Relaxed structures from a DFT study of interstitial Ar in SiC (P63mc)

They can include metastable forms and reference structures, such as a clean host or a free molecule. Learned potentials proposed many of the starting structures, and made any amorphous part.

A periodic cell (ArC48Si48), relaxed in r2SCAN:
97
Lattice="0 0 10.0772 9.2335 5.3309 0 0 10.6619 0" pbc="T T T"
Si 3.084 5.323 0.003
Si 6.157 5.34 0.003
Si 4.607 7.993 0.003
Si 6.152 10.671 0.003
Si 9.225 10.654 0.003
Si 7.703 13.324 0.003
C 4.691 2.708 1.85
C 1.538 2.757 1.804
C 9.151 5.283 1.805
C 3.157 10.615 1.805
C 3.093 5.326 1.89
C 6.15 5.345 1.89
C 1.539 7.908 1.851
C 4.605 7.982 1.889
C 7.617 8.04 1.851
C 6.16 10.677 1.89
C 9.216 10.659 1.89
C 7.705 13.316 1.89
Si 3.201 1.847 2.447
Si 9.106 7.179 2.448
Si 1.537 9.628 2.449
Si 7.672 4.43 2.502
Si 1.537 4.465 2.501
Si 4.63 4.458 2.521
Si 3.084 7.083 2.521
Si 6.13 7.111 2.521
Si 4.635 9.76 2.502
Si 7.676 9.791 2.521
Si 6.176 12.442 2.521
Si 9.224 12.416 2.521
Ar 1.536 0.889 3.362
C 7.673 4.43 4.407
C 1.537 4.463 4.407
C 4.634 4.456 4.414
C 3.081 7.081 4.414
C 6.131 7.116 4.415
C 4.635 9.761 4.408
C 7.673 9.789 4.414
C 6.177 12.446 4.414
C 9.229 12.414 4.415
C 3.213 1.855 4.5
C 9.094 7.187 4.499
C 1.538 9.614 4.497
Si 3.09 5.321 5.036
Si 6.155 5.346 5.036
Si 4.602 7.988 5.036
Si 6.154 10.677 5.036
Si 9.22 10.653 5.036
Si 7.708 13.319 5.036
Si 1.539 2.731 5.096
Si 4.699 2.712 5.09
Si 9.174 5.297 5.095
Si 1.539 7.899 5.089
Si 7.61 8.044 5.09
Si 3.135 10.628 5.095
C 3.082 5.324 6.922
C 6.158 5.338 6.922
C 4.609 7.994 6.922
C 6.152 10.669 6.922
C 9.228 10.655 6.922
C 7.702 13.325 6.922
C 1.539 2.676 6.96
C 4.651 2.685 6.96
C 1.539 7.956 6.959
C 7.66 8.015 6.959
C 3.088 10.655 6.96
C 9.223 15.986 6.959
Si 3.099 3.56 7.564
Si 6.182 3.569 7.57
Si 1.539 6.188 7.57
Si 4.617 6.219 7.556
Si 7.68 6.233 7.564
Si 0.005 8.864 7.564
Si 3.073 8.864 7.563
Si 6.13 8.9 7.57
Si 9.214 8.89 7.564
Si 1.539 11.549 7.565
Si 7.695 11.55 7.556
Si 4.632 11.564 7.564
C 3.098 3.558 9.442
C 7.682 6.234 9.443
C 0.007 8.865 9.443
C 3.073 8.865 9.442
C 9.215 8.889 9.443
C 1.54 11.55 9.45
C 4.631 11.565 9.443
C 6.183 3.57 9.452
C 1.539 6.188 9.452
C 4.617 6.219 9.45
C 6.13 8.901 9.452
C 7.695 11.55 9.45
Si 1.539 2.686 10.04
Si 4.643 2.681 10.049
Si 9.215 5.32 10.041
Si 1.539 7.965 10.05
Si 7.667 8.012 10.05
Si 3.096 10.65 10.041

A periodic cell (ArC48Si48, charge +2), relaxed in r2SCAN:
97
Lattice="0 0 10.0772 9.2335 5.3309 0 0 10.6619 0" pbc="T T T"
Si 6.171 5.313 -0.001
Si 4.631 7.982 0.005
Si 7.718 7.999 0.014
Si 4.63 13.311 -0.001
C 9.213 15.306 1.657
Ar 0.396 0.995 1.949
C 4.621 2.683 1.889
C 1.635 2.898 1.925
C -0.001 5.327 1.894
C 6.198 5.346 1.892
C 3.175 5.375 1.872
C 1.598 7.847 1.86
C 4.648 8.012 1.893
C 7.644 8.145 1.917
C 3.038 10.659 1.89
C 6.083 10.712 1.868
C 7.673 13.236 1.867
Si 4.648 4.45 2.527
Si 1.653 4.613 2.523
Si 0.001 7.08 2.526
Si 3.159 7.09 2.519
Si 1.637 9.546 2.509
Si 4.602 9.78 2.52
Si 7.586 9.909 2.494
Si 6.117 12.434 2.517
Si 7.608 14.971 2.523
Si 3.091 1.822 2.556
Si 6.184 7.135 2.555
Si 9.192 8.133 2.943
C 3.078 1.788 4.439
C 4.633 4.444 4.416
C 7.704 4.447 4.392
C 1.544 4.47 4.42
C 0.007 7.114 4.41
C 3.1 7.108 4.406
C 6.17 7.117 4.443
C 1.538 9.769 4.376
C 4.621 9.775 4.411
C 7.72 9.779 4.402
C 6.157 12.438 4.403
C 0.002 1.891 4.534
Si 0.006 0.024 5.002
Si 6.167 5.334 5.047
Si 1.556 7.984 5.029
Si 3.082 10.663 5.035
Si 6.145 10.67 5.044
Si 7.696 13.322 5.029
Si 1.591 2.7 5.127
Si 3.112 5.343 5.054
Si 0.011 5.358 5.061
Si 4.624 8.002 5.053
Si 7.654 8.02 5.14
Si 4.631 13.332 5.052
C 0.009 5.322 6.932
C 3.1 5.321 6.93
C 6.173 5.323 6.93
C 1.565 7.973 6.897
C 4.627 7.992 6.933
C 6.16 10.648 6.925
C 0.012 10.654 6.905
C 3.08 10.651 6.92
C 4.631 13.321 6.931
C 7.691 13.306 6.897
C 1.564 2.676 6.979
C 7.69 8.005 6.986
Si 1.559 6.199 7.548
Si 0.012 8.829 7.478
Si 7.697 11.534 7.548
Si 0.011 3.554 7.58
Si 3.11 3.553 7.577
Si 4.637 6.216 7.56
Si 7.703 6.212 7.561
Si 3.087 8.874 7.552
Si 6.149 8.882 7.586
Si 1.556 11.544 7.557
Si 4.619 11.544 7.551
Si 6.17 14.206 7.553
C 0.012 8.736 9.339
C 1.565 6.169 9.439
C 4.612 11.537 9.445
C 7.69 11.507 9.442
C 0.012 3.547 9.468
C 3.108 3.545 9.462
C 4.645 6.21 9.45
C 7.726 6.187 9.477
C 3.086 8.863 9.451
C 6.164 8.867 9.472
C 1.527 11.521 9.471
C 6.172 14.197 9.451
Si 9.227 15.801 9.869
Si 1.57 7.926 10.039
Si 7.687 13.265 10.044
Si 1.556 2.7 10.071
Si 0.008 5.316 10.066
Si 3.117 5.322 10.066
Si 3.08 10.64 10.07
Si 6.141 10.648 10.06

A periodic cell (ArC48Si48, charge +1, atomic moments summing to 0.6 μB), relaxed in r2SCAN:
97
Lattice="0 0 10.0772 9.2335 5.3309 0 0 10.6619 0" pbc="T T T"
Si 4.656 2.69 0.012
Si 0.035 5.308 0.008
Si 3.079 5.431 0.02
Si 5.987 5.365 0.021
Si 1.521 8.018 0.027
Si 4.613 8.04 0.008
Si 7.705 7.972 0.027
Si 6.243 10.613 0.02
Si 7.637 13.164 0.022
Si 8.384 4.842 0.348
C 1.535 2.646 1.857
C 4.608 2.662 1.895
C 3.061 5.347 1.9
C 6.111 5.318 1.927
C 1.523 7.995 1.905
C 4.604 7.997 1.892
C 7.685 7.986 1.905
C 6.16 10.641 1.9
C 3.06 10.671 1.857
C 9.227 10.653 1.892
C 7.659 13.297 1.928
C 9.063 5.235 2.079
Si 3.072 1.775 2.512
Si 1.528 4.443 2.516
Si 4.574 4.435 2.547
Si 3.065 7.118 2.542
Si 6.138 7.108 2.545
Si 9.196 7.085 2.537
Si 1.499 9.755 2.538
Si 4.611 9.766 2.517
Si 7.696 9.759 2.542
Si 6.126 12.407 2.547
Si 9.222 12.426 2.545
Si 7.581 4.379 2.709
C 0.007 1.777 4.429
C 3.083 1.781 4.398
C 4.605 4.444 4.434
C 1.541 4.462 4.39
C 3.075 7.125 4.429
C 6.155 7.102 4.438
C 1.54 9.782 4.429
C 4.634 9.768 4.391
C 7.707 9.765 4.429
C 6.149 12.429 4.434
C 9.227 12.444 4.438
C 7.656 4.422 4.553
Si 1.551 2.698 4.999
Si 4.615 2.666 5.05
Si 0.01 5.33 5.047
Si 3.072 5.348 5.04
Si 4.62 8.007 5.047
Si 6.166 10.65 5.04
Si 3.111 10.658 4.999
Si 0.012 0.009 5.092
Si 6.126 5.336 5.098
Si 1.535 8.006 5.061
Si 7.7 7.99 5.061
Si 7.683 13.301 5.098
C 1.576 2.746 6.85
C 4.637 2.678 6.938
C 0.024 5.335 6.933
C 3.092 5.37 6.919
C 4.632 8.017 6.933
C 3.165 10.656 6.851
C 6.195 10.656 6.918
C 0.07 0.041 7.027
C 6.153 5.344 6.971
C 1.54 8.018 6.958
C 7.713 7.989 6.957
C 7.703 13.32 6.971
Si 1.72 0.995 7.422
Si 0.032 3.554 7.545
Si 3.116 3.605 7.548
Si 3.093 8.914 7.545
Si 4.68 11.559 7.548
Si 6.17 3.563 7.574
Si 1.553 6.235 7.567
Si 7.7 6.216 7.604
Si 4.613 6.255 7.566
Si 6.176 8.89 7.567
Si 7.722 11.531 7.566
Si 9.232 14.223 7.604
C 2.378 1.376 9.111
C 0.054 3.511 9.448
C 3.205 3.726 9.448
C 3.068 8.955 9.448
C 4.83 11.576 9.447
C 6.187 3.573 9.485
C 1.537 6.246 9.464
C 7.52 6.197 9.501
C 4.556 6.303 9.456
C 6.178 8.87 9.464
C 7.736 11.456 9.456
C 9.122 14.073 9.501
Si 1.712 2.844 10.046
Si 3.322 10.726 10.045
Ar 0.824 11.115 9.961

A periodic cell (ArC48Si48, charge +2), relaxed in r2SCAN:
97
Lattice="0 0 10.0772 9.2335 5.3309 0 0 10.6619 0" pbc="T T T"
Ar 8.815 5.575 0.918
C 1.527 2.635 1.896
C 0.003 5.327 1.879
C 3.08 5.324 1.874
C 6.192 5.317 1.898
C 1.534 8.001 1.878
C 4.624 7.988 1.876
C 7.72 7.964 1.899
C 3.067 10.657 1.878
C 6.158 10.659 1.872
C 4.617 13.321 1.879
C 7.711 13.347 1.896
Si 1.541 4.446 2.507
Si 4.609 4.434 2.506
Si 0.003 7.098 2.521
Si 3.087 7.094 2.501
Si 6.156 7.102 2.526
Si 4.629 9.765 2.5
Si 7.692 9.777 2.504
Si 3.083 12.433 2.52
Si 6.149 12.428 2.506
Si 1.642 9.709 2.631
C 0.043 10.63 2.583
Si 0.027 1.884 2.745
Si 7.609 15.018 2.745
C 3.071 1.774 4.413
C 4.599 4.434 4.394
C 1.536 4.452 4.397
C 3.084 7.102 4.391
C 6.158 7.101 4.417
C 4.623 9.766 4.39
C 7.691 9.785 4.391
C 6.142 12.43 4.397
C 9.228 12.44 4.414
C 1.563 9.756 4.507
C 0.002 1.826 4.575
C 7.648 15.072 4.576
Si 4.614 2.663 5.028
Si 3.074 5.332 5.023
Si 6.099 5.325 5.049
Si 1.555 7.959 5.034
Si 4.615 7.995 5.025
Si 7.667 8.041 5.048
Si 3.116 10.661 5.033
Si 6.152 10.659 5.022
Si 9.231 10.661 5.028
Si 1.568 2.708 5.059
Si 7.668 13.276 5.061
Si 9.232 15.99 5.099
C 1.565 2.717 6.912
C 4.615 2.665 6.919
C 3.077 5.329 6.916
C 6.092 5.319 6.899
C 1.57 7.951 6.894
C 4.612 7.996 6.916
C 7.67 8.051 6.897
C 3.13 10.653 6.893
C 6.153 10.659 6.915
C 9.231 10.657 6.92
C 7.661 13.274 6.914
C 0.005 10.654 7.018
Si 7.548 6.301 7.414
Si 0 3.561 7.546
Si 0.001 8.697 7.458
Si 3.084 8.879 7.543
Si 1.7 11.64 7.457
Si 6.146 14.207 7.547
Si 3.1 3.574 7.567
Si 1.545 6.19 7.557
Si 4.587 6.229 7.558
Si 6.131 8.902 7.557
Si 7.686 11.515 7.567
Si 4.643 11.556 7.557
Si 0.032 10.639 8.934
C 7.601 6.271 9.237
C 0.005 8.826 9.315
C 1.591 11.572 9.313
C 6.151 3.552 9.438
C 1.535 6.22 9.449
C 3.078 8.883 9.434
C 9.232 8.886 9.438
C 4.612 11.55 9.449
C 3.073 3.553 9.459
C 4.6 6.221 9.451
C 6.145 8.896 9.45
C 7.692 11.552 9.459
Si 6.129 5.321 10.037
Si 7.688 8.023 10.037
Si 1.524 2.657 10.057
Si 3.067 5.33 10.076
Si 1.544 8.005 10.051
Si 4.614 7.995 10.072
Si 3.07 10.65 10.051
Si 6.149 10.668 10.074
Si 9.231 10.666 10.075
Si 4.609 13.321 10.074
Si 7.69 13.341 10.058

A periodic cell (ArC48Si48, charge +1, atomic moments summing to 0.6 μB), relaxed in r2SCAN:
97
Lattice="0 0 10.0772 9.2335 5.3309 0 0 10.6619 0" pbc="T T T"
Si 1.565 2.715 0.012
Si 6.082 5.338 0.008
Si 1.557 7.938 0.016
Si 7.65 8.046 0.016
Si 3.131 10.669 0.009
Si 7.659 13.267 0.011
C 1.561 2.717 1.864
C 4.604 2.663 1.875
C 3.066 5.329 1.877
C 6.075 5.336 1.855
C 1.56 7.937 1.864
C 4.608 7.993 1.876
C 7.65 8.049 1.867
C 3.133 10.666 1.858
C 6.145 10.661 1.877
C 9.222 10.664 1.877
C 7.654 13.263 1.857
C 9.222 5.329 1.953
Si 7.532 4.355 2.372
Si 9.222 7.269 2.393
Si 1.673 9.69 2.384
Si 3.072 1.779 2.5
Si 4.577 4.43 2.521
Si 1.531 4.47 2.523
Si 3.089 7.087 2.524
Si 6.138 7.109 2.501
Si 4.632 9.761 2.521
Si 7.677 9.8 2.525
Si 6.121 12.418 2.522
Si 9.222 12.431 2.501
Si 9.222 5.326 3.9
C 7.587 4.389 4.191
C 9.224 7.173 4.238
C 1.605 9.734 4.216
C 3.068 1.777 4.392
C 1.527 4.442 4.414
C 4.597 4.44 4.413
C 3.068 7.103 4.416
C 6.144 7.107 4.394
C 4.609 9.771 4.413
C 7.683 9.771 4.417
C 6.14 12.43 4.413
C 9.222 12.437 4.394
Si 1.526 2.648 5.007
Si 4.607 2.664 5.031
Si 3.065 5.329 5.034
Si 6.152 5.332 4.997
Si 1.52 8.006 5.002
Si 4.606 7.996 5.033
Si 7.689 7.977 5.008
Si 3.055 10.666 5.002
Si 6.145 10.658 5.035
Si 9.223 10.659 5.033
Si 7.688 13.332 4.997
Ar 9.158 15.87 5.935
C 1.516 2.639 6.92
C 4.61 2.671 6.912
C 3.069 5.335 6.907
C 6.191 5.336 6.921
C 1.511 8.031 6.926
C 4.606 7.999 6.914
C 7.702 7.966 6.923
C 3.035 10.667 6.918
C 6.148 10.662 6.907
C 9.224 10.661 6.914
C 7.709 13.363 6.925
Si 3.072 3.559 7.537
Si 1.531 6.22 7.538
Si 4.609 6.22 7.534
Si 6.147 8.888 7.538
Si 4.613 11.555 7.535
Si 7.686 11.552 7.536
Si 6.152 3.558 7.555
Si 3.068 8.891 7.556
Si 9.226 8.883 7.556
Si 1.607 0.938 7.746
Si 7.622 6.27 7.766
Si 9.232 14.135 7.781
C 0.005 0.021 7.947
C 3.086 3.568 9.427
C 6.155 3.559 9.45
C 1.533 6.198 9.427
C 4.587 6.228 9.423
C 6.131 8.898 9.428
C 7.683 11.527 9.425
C 4.63 11.559 9.424
C 3.062 8.89 9.451
C 9.225 8.875 9.452
C 1.625 0.943 9.614
C 7.594 6.273 9.624
C 9.226 14.108 9.63
Si 9.226 5.331 10.034
Si 4.61 2.668 10.058
Si 3.068 5.331 10.056
Si 4.603 7.997 10.059
Si 6.146 10.661 10.056
Si 9.223 10.657 10.06

A periodic cell (ArC48Si48), relaxed in r2SCAN:
97
Lattice="0 0 10.0772 9.2335 5.3309 0 0 10.6619 0" pbc="T T T"
Si 1.549 2.647 0.007
Si 0.011 5.314 0.008
Si 1.545 7.978 0.007
Si 3.086 10.641 0.008
Si 6.164 10.641 0.006
Ar 6.168 5.286 0.89
C 1.545 2.646 1.887
C 4.639 2.681 1.893
C 0.008 5.313 1.879
C 3.123 5.308 1.892
C 4.646 7.946 1.89
C 7.681 7.949 1.893
C 1.55 7.976 1.887
C 3.085 10.641 1.88
C 6.163 10.646 1.887
C 7.686 13.342 1.893
C 9.205 15.97 1.895
Si -0.001 1.754 2.528
Si 1.548 4.425 2.508
Si 0.005 7.089 2.508
Si 3.093 7.084 2.527
Si 1.544 9.755 2.51
Si 4.622 9.75 2.507
Si 7.702 9.753 2.508
Si 3.086 12.42 2.508
Si 6.162 12.429 2.528
Si 4.573 4.394 2.747
Si 6.163 7.147 2.743
Si 7.754 15.055 2.75
C 6.165 5.313 3.015
C 1.518 4.414 4.397
C 0.031 7.067 4.397
C 3.095 7.084 4.424
C 9.231 7.084 4.424
C 1.577 9.747 4.398
C 4.617 9.786 4.396
C 7.709 9.785 4.397
C 3.063 12.4 4.396
C 6.165 12.431 4.425
C 4.487 4.344 4.61
C 6.162 7.247 4.605
C 7.838 15.007 4.61
Si 6.163 5.313 4.862
Si 1.542 2.643 5.028
Si 0.008 5.312 5.025
Si 1.553 7.976 5.027
Si 3.087 10.644 5.026
Si 6.164 10.65 5.027
Si 3.019 5.298 5.063
Si 4.604 8.045 5.062
Si 7.723 8.043 5.064
Si 0.076 10.629 5.066
Si 4.579 13.257 5.064
Si 7.751 13.257 5.064
C 1.552 2.648 6.925
C 0.008 5.311 6.926
C 3.018 5.311 6.913
C 1.543 7.98 6.924
C 4.591 8.039 6.912
C 7.736 8.038 6.913
C 0.077 10.643 6.915
C 3.087 10.644 6.927
C 6.165 10.638 6.924
C 4.59 13.249 6.913
C 7.74 13.249 6.913
C 6.165 5.312 7.014
Si 4.497 6.276 7.416
Si 7.833 6.276 7.427
Si 6.166 14.046 7.421
Si 3.084 3.533 7.548
Si 0.012 8.865 7.548
Si 6.165 8.869 7.548
Si 0.032 3.552 7.574
Si 1.521 6.212 7.572
Si 3.064 8.884 7.573
Si 1.575 11.542 7.574
Si 4.624 11.503 7.573
Si 7.708 11.503 7.573
Si 6.165 5.31 8.963
C 4.546 6.248 9.254
C 7.787 6.25 9.264
C 6.164 14.093 9.254
C 3.088 3.537 9.443
C 0.009 8.865 9.443
C 6.166 8.867 9.443
C 0.016 3.54 9.465
C 1.544 6.204 9.463
C 3.083 8.869 9.464
C 1.554 11.534 9.466
C 4.624 11.522 9.464
C 7.706 11.524 9.464
Si 3.104 5.313 10.053
Si 4.634 7.963 10.051
Si 7.696 7.965 10.053
Si 4.632 13.319 10.052
Si 7.695 13.319 10.052
Si 9.227 15.973 10.055

A periodic cell (ArC48Si48, charge +1, atomic moments summing to 0.6 μB), relaxed in r2SCAN:
97
Lattice="0 0 10.0772 9.2335 5.3309 0 0 10.6619 0" pbc="T T T"
Ar 0.015 10.664 0.894
C 1.51 2.631 1.885
C 4.608 2.663 1.876
C 3.071 5.331 1.87
C 6.188 5.328 1.884
C 1.514 8.032 1.885
C 4.613 7.994 1.876
C 7.71 7.961 1.885
C 3.031 10.659 1.886
C 6.149 10.66 1.87
C 9.227 10.664 1.876
C 7.705 13.361 1.884
Si 3.067 1.774 2.518
Si 1.532 4.442 2.498
Si 4.608 4.441 2.498
Si 3.07 7.106 2.498
Si 6.152 7.104 2.518
Si 4.609 9.772 2.498
Si 7.687 9.772 2.499
Si 6.147 12.436 2.498
Si 9.226 12.442 2.518
Si 7.613 4.399 2.727
Si 9.225 7.189 2.731
Si 1.601 9.731 2.732
C 9.221 5.329 2.913
C 3.064 1.772 4.413
C 4.59 4.434 4.388
C 1.536 4.464 4.387
C 3.089 7.094 4.388
C 6.158 7.103 4.413
C 4.631 9.764 4.387
C 7.685 9.794 4.388
C 6.132 12.424 4.387
C 9.227 12.447 4.413
C 7.595 4.388 4.587
C 9.228 7.214 4.588
C 1.625 9.72 4.588
Si 4.608 2.663 5.022
Si 3.073 5.331 5.018
Si 9.228 5.331 5.004
Si 4.615 7.994 5.022
Si 6.15 10.661 5.018
Si 9.228 10.666 5.022
Si 1.56 2.723 5.052
Si 6.088 5.324 5.052
Si 1.57 7.945 5.053
Si 7.663 8.053 5.053
Si 3.136 10.655 5.052
Si 7.652 13.275 5.052
C 1.564 2.726 6.9
C 4.614 2.666 6.916
C 3.073 5.331 6.916
C 6.085 5.326 6.901
C 1.57 7.94 6.901
C 4.609 7.997 6.916
C 7.66 8.054 6.901
C 3.14 10.657 6.9
C 6.15 10.661 6.916
C 9.229 10.658 6.916
C 7.652 13.271 6.9
C 9.229 5.33 6.993
Si 1.683 0.974 7.422
Si 7.545 6.303 7.425
Si 9.228 14.046 7.423
Si 6.146 3.55 7.541
Si 3.079 8.882 7.541
Si 9.229 8.891 7.541
Si 3.097 3.573 7.562
Si 1.54 6.19 7.562
Si 4.585 6.23 7.563
Si 6.129 8.903 7.563
Si 7.685 11.52 7.562
Si 4.641 11.56 7.562
Si 9.23 5.331 8.935
C 1.613 0.935 9.251
C 7.619 6.261 9.257
C 9.229 14.129 9.254
C 6.15 3.553 9.434
C 3.076 8.884 9.433
C 9.23 8.887 9.434
C 3.076 3.558 9.454
C 1.537 6.217 9.454
C 4.61 6.22 9.454
C 6.151 8.887 9.455
C 7.689 11.546 9.454
C 4.616 11.55 9.455
Si 1.525 2.656 10.041
Si 6.165 5.326 10.042
Si 1.53 8.011 10.041
Si 7.701 7.985 10.042
Si 3.059 10.658 10.041
Si 7.693 13.34 10.042
Si 4.61 2.664 10.072
Si 3.073 5.332 10.074
Si 4.613 7.995 10.072
Si 6.151 10.661 10.074
Si 9.228 10.663 10.072

A periodic cell (ArC92Si92), relaxed in r2SCAN:
185
Lattice="1.5389 7.9964 10.0772 10.7724 7.9964 0 -9.2335 10.6619 0" pbc="T T T"
Si -1.538 2.661 0.01
Si 1.538 2.668 0.003
Si -3.08 5.328 0.006
Si 0.001 5.329 0.006
Si -4.616 8 0.01
Si -1.536 8.002 0.009
Si 1.551 7.992 0.011
Si 6.155 10.65 0.012
Si -6.163 10.665 0.01
Si -3.075 10.674 0.009
Si 0.011 10.668 0.016
Si 3.078 10.658 0.007
Si 1.536 13.331 0.006
Si 4.617 13.324 0.01
Si 3.074 15.995 0.012
Si 1.526 18.656 0.019
Ar 6.157 5.327 0.908
C 1.552 2.669 1.887
C 0.01 5.329 1.89
C 3.129 5.329 1.893
C -4.617 8.001 1.898
C -1.536 8.001 1.896
C 1.553 7.991 1.896
C 4.641 7.952 1.895
C 7.671 7.953 1.897
C 6.154 10.645 1.898
C -6.157 10.67 1.893
C -3.077 10.681 1.894
C 0.001 10.67 1.896
C 3.071 10.653 1.887
C 9.24 10.653 1.894
C 1.524 13.333 1.893
C 4.612 13.321 1.896
C 7.696 13.322 1.893
C -4.595 13.372 1.9
C -1.561 13.373 1.904
C -0.049 15.99 1.905
C 3.068 15.996 1.896
C 1.53 18.652 1.902
Si -1.535 4.439 2.514
Si 1.562 4.446 2.511
Si -3.077 7.106 2.512
Si 0.009 7.11 2.514
Si 3.092 7.097 2.545
Si -4.615 9.787 2.513
Si -1.542 9.787 2.514
Si 1.535 9.769 2.526
Si 4.605 9.751 2.513
Si 7.699 9.751 2.515
Si 10.787 9.767 2.517
Si -6.139 12.447 2.524
Si -0.017 12.448 2.528
Si 3.063 12.434 2.512
Si 6.155 12.431 2.514
Si -3.078 12.46 2.548
Si 1.524 15.113 2.527
Si 4.61 15.106 2.514
Si 3.076 17.772 2.528
Si -0.012 17.761 2.551
Si 6.156 7.168 2.774
Si -4.667 15.075 2.775
Si -1.486 15.076 2.781
C -3.077 15.995 3.051
C 1.53 4.44 4.4
C 0.004 7.113 4.403
C 3.086 7.097 4.448
C -4.615 9.789 4.399
C -1.543 9.79 4.4
C 1.533 9.763 4.42
C 4.58 9.781 4.401
C 7.714 9.787 4.406
C -6.156 12.416 4.421
C 0.001 12.417 4.425
C 3.053 12.438 4.397
C 6.151 12.435 4.413
C 9.231 12.445 4.413
C 1.56 15.111 4.424
C 4.622 15.105 4.402
C 7.697 15.103 4.412
C 3.078 17.761 4.422
C 1.559 20.427 4.402
C -3.078 12.455 4.45
C -0.007 17.766 4.452
C -4.756 15.023 4.627
C -1.395 15.025 4.631
C -3.078 17.938 4.626
Si -3.076 15.995 4.941
Si 0.014 5.328 4.994
Si -1.533 8.021 4.992
Si 1.543 7.992 5.045
Si 6.136 10.639 4.99
Si -3.079 10.674 5.041
Si 0.001 10.655 5.04
Si 3.06 10.668 5.032
Si 9.262 10.655 4.995
Si 1.526 13.332 5.038
Si 4.588 13.319 4.99
Si 7.69 13.326 5.013
Si 3.087 15.989 5.039
Si 6.155 16.016 4.992
Si 1.543 18.653 5.047
Si 4.612 18.651 5.04
Si 3.09 21.322 5.033
Si 4.593 8.037 5.118
Si -4.644 13.29 5.124
Si -1.512 13.292 5.126
Si -6.2 15.984 5.119
Si 0.049 15.99 5.127
Si -1.518 18.702 5.119
C 1.531 7.998 6.939
C 6.117 10.626 6.86
C -3.077 10.66 6.934
C -0.002 10.666 6.934
C 3.064 10.662 6.926
C 1.526 13.331 6.931
C 4.566 13.309 6.858
C 10.817 13.316 6.864
C -3.075 15.996 6.94
C 3.083 15.992 6.933
C 6.148 16.038 6.86
C 9.241 16.039 6.861
C 1.556 18.656 6.94
C 4.621 18.661 6.933
C 0.045 21.294 6.865
C 3.088 21.326 6.926
C -4.616 13.302 6.993
C -1.54 13.303 6.994
C 7.692 13.325 6.965
C -6.172 16.002 6.989
C 0.026 16.008 6.995
C -4.648 18.667 6.987
C -1.514 18.675 6.989
Si 7.696 11.381 7.412
Si 6.012 14.294 7.409
Si 9.371 14.296 7.412
Si 4.606 11.543 7.532
Si 7.694 16.885 7.536
Si 1.551 22.213 7.536
Si 0.005 8.901 7.559
Si 3.06 8.89 7.588
Si -1.542 11.54 7.59
Si 1.532 11.557 7.563
Si -3.078 14.228 7.578
Si -0.005 14.219 7.585
Si 3.057 14.216 7.555
Si -7.688 16.889 7.584
Si -4.607 16.874 7.576
Si -1.545 16.878 7.578
Si 1.555 16.887 7.592
Si 4.61 16.894 7.556
Si -3.089 19.531 7.574
Si 0.027 19.537 7.583
Si 6.159 19.536 7.589
Si 3.087 19.552 7.564
Si 4.62 22.212 7.583
Si 7.693 13.323 8.962
C 6.077 14.258 9.238
C 9.309 14.258 9.242
C -1.538 22.118 9.241
C 4.619 11.551 9.431
C 7.695 16.871 9.436
C 1.537 22.217 9.436
C 3.061 8.889 9.474
C -1.541 11.537 9.477
C 1.536 11.55 9.457
C -3.078 14.216 9.476
C 0.003 14.216 9.474
C 3.082 14.21 9.456
C -4.62 16.884 9.474
C -1.536 16.89 9.476
C 1.555 16.887 9.479
C 4.627 16.878 9.455
C 10.762 16.879 9.46
C 6.159 19.534 9.476
C -3.084 19.558 9.469
C 0.016 19.559 9.475
C 3.085 19.551 9.457
C 4.614 22.211 9.473
C 3.064 24.877 9.476
Si 4.635 13.322 10.053
Si 6.168 15.974 10.055
Si 9.22 15.975 10.057
Si -3.073 21.342 10.06
Si -0.002 21.344 10.064
Si 1.517 23.985 10.065
